Relaxed structures from a DFT study of the aqueous cleavage of the Si-N bond of Si(OH)3-NH2 (a cluster model of silicon nitride) by two HF; 3 further explicit waters, its parts already together

They can include metastable forms and fragments. Learned potentials proposed many of the starting structures.

The reactants' complex (2 F, 13 H, 1 N, 6 O and 1 Si atoms, singlet), relaxed in B3LYP-D4 in a continuum of water:
23
pbc="F F F"
O -1.456 -0.509 -1.038
Si -1.596 0.744 -0.039
O -2.435 1.963 -0.705
O -2.26 0.482 1.403
N 0.108 1.319 0.258
F 0.579 -2.074 -0.972
F 2.022 -1.088 -2.5
O -1.023 -1.268 2.95
O 1.221 -1.085 1.403
O 1.368 1.558 -2.233
H -0.689 -1.155 -1.007
H -2.319 2.174 -1.644
H -1.854 -0.203 2.016
H 0.15 2.178 0.819
H 0.657 0.591 0.767
H 1.106 -1.579 0.554
H 1.383 -1.55 -1.819
H 0.621 1.499 -0.644
H -0.158 -1.325 2.475
H 2.129 -1.252 1.698
H -1.397 -2.162 2.913
H 1.674 0.638 -2.39
H 2.169 2.102 -2.265

The products' complex (2 F, 13 H, 1 N, 6 O and 1 Si atoms, singlet), relaxed in B3LYP-D4 in a continuum of water:
23
pbc="F F F"
O -0.082 1.776 1.601
Si -1.404 0.824 1.429
O -1.833 0.649 -0.12
O -1.158 -0.572 2.198
N -0.335 -1.69 -1.349
F 1.417 0.148 -2.036
F -2.635 1.506 2.213
O -0.485 1.871 -1.99
O 2.181 0.242 0.465
O 0.893 -1.993 1.245
H 0.312 1.263 -2.044
H 1.567 0.878 0.878
H -0.412 -1.165 1.9
H -0.555 -2.409 -2.044
H 0.044 -2.122 -0.488
H 1.509 -1.243 1.015
H 0.387 -1.001 -1.719
H -0.139 2.732 -1.709
H 1.388 -2.598 1.817
H 1.933 0.244 -0.5
H -1.183 -1.163 -1.1
H -0.064 2.648 1.174
H -1.347 1.175 -0.835

An intermediate (2 F, 13 H, 1 N, 6 O and 1 Si atoms, singlet), relaxed in B3LYP-D4 in a continuum of water:
23
pbc="F F F"
O -1.454 0.812 -0.868
Si -1.717 -0.706 -0.208
O -0.456 -1.815 -0.163
O -3.131 -1.032 0.612
N -1.04 -0.001 1.465
F 2.581 -0.018 -2.051
F -2.316 -1.332 -1.681
O 1.02 2.121 -1.033
O 2.167 -1.085 0.064
O 1.739 1.217 1.433
H -1.759 0.894 -1.784
H -0.466 -2.449 -0.895
H -3.821 -1.444 0.072
H -1.636 0.757 1.811
H -1.036 -0.72 2.196
H 1.567 1.485 -1.534
H 2.418 -0.505 -1.152
H -0.083 0.38 1.425
H 0.139 1.687 -0.977
H 1.231 -1.404 0.022
H 2.131 -0.313 0.686
H 2.355 1.748 1.96
H 1.567 1.722 0.598
